Relaxed crystal structures

AlNbO3 (P63/mmc), relaxed in r2SCAN:
{"group": "P6_3/mmc", "cell": {"a": 3.034, "c": 25.641}, "sites": [["Al", "4f", "1/3", "2/3", 0.6251], ["Nb", "2a", 0, 0, 0], ["Nb", "2c", "1/3", "2/3", 0.25], ["O", "4f", "1/3", "2/3", 0.1246], ["O", "4f", "1/3", "2/3", 0.5498], ["O", "4f", "1/3", "2/3", 0.7007]]}

AlNbO3 (R-3), relaxed in r2SCAN:
{"group": "R-3", "cell": {"a": 12.815, "c": 7.281}, "sites": [["Nb", "18f", 0.1173, 0.9814, 0.1653], ["Al", "18f", 0.2467, 0.9649, 0.5856], ["O", "18f", 0.2495, 0.9654, 0.3441], ["O", "18f", 0.1482, 0.1266, 0.3244], ["O", "18f", 0.0927, 0.8358, 0.0064]]}

AlNbO3 (Pmn21), relaxed in r2SCAN:
{"group": "Pmn2_1", "cell": {"a": 2.932, "b": 4.953, "c": 14.518}, "sites": [["Nb", "2a", 0, 0.222, 0.2508], ["Nb", "2a", 0, 0.2732, 0.759], ["Al", "2a", 0, 0.6019, 0.5376], ["Al", "2a", 0, 0.8938, 0.9416], ["O", "2a", 0, 0.2256, 0.0037], ["O", "2a", 0, 0.267, 0.4944], ["O", "2a", 0, 0.6023, 0.6609], ["O", "2a", 0, 0.8822, 0.173], ["O", "2a", 0, 0.6314, 0.8425], ["O", "2a", 0, 0.9217, 0.3539]]}

AlNbO3 (C2/m), relaxed in r2SCAN:
{"group": "C2/m", "cell": {"a": 4.98, "b": 8.589, "c": 14.615, "beta": 96.5}, "sites": [["Al", "2a", 0, 0, 0], ["Al", "4i", 0.1108, 0, 0.3464], ["Al", "2d", 0.5, 0, 0.5], ["Al", "4h", 0.5, 0.3296, 0.5], ["Nb", "4i", 0.7171, 0, 0.1734], ["Nb", "8j", 0.7286, 0.3296, 0.1732], ["O", "4i", 0.3354, 0, 0.0817], ["O", "8j", 0.3737, 0.346, 0.0817], ["O", "4i", 0.3945, 0, 0.2656], ["O", "8j", 0.4352, 0.345, 0.2646], ["O", "4i", 0.8441, 0, 0.4264], ["O", "8j", 0.8006, 0.346, 0.4344]]}

AlNbO3 (P2/c), relaxed in r2SCAN:
{"group": "P2/c", "cell": {"a": 7.651, "b": 5.058, "c": 5.194, "beta": 95.05}, "sites": [["Nb", "4g", 0.9059, 0.2154, 0.4451], ["Al", "4g", 0.4185, 0.2593, 0.4632], ["O", "2e", 0, 0.5546, 0.25], ["O", "4g", 0.1946, 0.136, 0.4378], ["O", "2f", 0.5, 0.9433, 0.25], ["O", "4g", 0.6391, 0.3991, 0.4004]]}

AlNbO3 (P-1), relaxed in r2SCAN:
{"group": "P-1", "cell": {"a": 7.761, "b": 7.597, "c": 7.672, "alpha": 85.36, "beta": 85.55, "gamma": 72.84}, "sites": [["Nb", "2i", 0.2576, 0.8743, 0.9417], ["Nb", "2i", 0.0241, 0.2171, 0.8548], ["Nb", "2i", 0.0778, 0.1018, 0.2017], ["Nb", "2i", 0.0597, 0.6806, 0.5241], ["Al", "2i", 0.3131, 0.4054, 0.0179], ["Al", "2i", 0.5591, 0.9456, 0.6733], ["Al", "2i", 0.3197, 0.2971, 0.6187], ["Al", "2i", 0.5587, 0.3945, 0.3462], ["O", "2i", 0.7625, 0.3634, 0.9235], ["O", "2i", 0.529, 0.7225, 0.8216], ["O", "2i", 0.3038, 0.0856, 0.7613], ["O", "2i", 0.0728, 0.4253, 0.6566], ["O", "2i", 0.7922, 0.7974, 0.5896], ["O", "2i", 0.5271, 0.1591, 0.5069], ["O", "2i", 0.3402, 0.5099, 0.4758], ["O", "2i", 0.0722, 0.8776, 0.363], ["O", "2i", 0.8027, 0.2457, 0.283], ["O", "2i", 0.6037, 0.5914, 0.2038], ["O", "2i", 0.3446, 0.9723, 0.1472], ["O", "2i", 0.1241, 0.3206, 0.0464]]}

AlNbO3 (P321), relaxed in r2SCAN:
{"group": "P321", "cell": {"a": 5.348, "c": 12.621}, "sites": [["Nb", "6g", 0.6208, 0.6684, 0.2505], ["Al", "1a", 0, 0, 0], ["Al", "2d", "1/3", "2/3", 0.9884], ["Al", "3f", 0.6683, 0, 0.5], ["O", "3e", 0.3294, 0, 0], ["O", "3f", 0.335, 0, 0.5], ["O", "2d", "1/3", "2/3", 0.1381], ["O", "2d", "2/3", "1/3", 0.1614], ["O", "2c", 0, 0, 0.1619], ["O", "6g", -0.0052, 0.6667, 0.3474]]}

MgAl6Nb6O18 (R-3), relaxed in r2SCAN:
{"group": "R-3", "cell": {"a": 12.755, "c": 7.407}, "sites": [["Mg", "3b", 0, 0, 0.5], ["Nb", "18f", 0.119, 0.9812, 0.1515], ["Al", "18f", 0.2453, 0.9676, 0.5833], ["O", "18f", 0.2504, 0.9642, 0.3462], ["O", "18f", 0.1394, 0.1199, 0.336], ["O", "18f", 0.0971, 0.8349, 0.007]]}
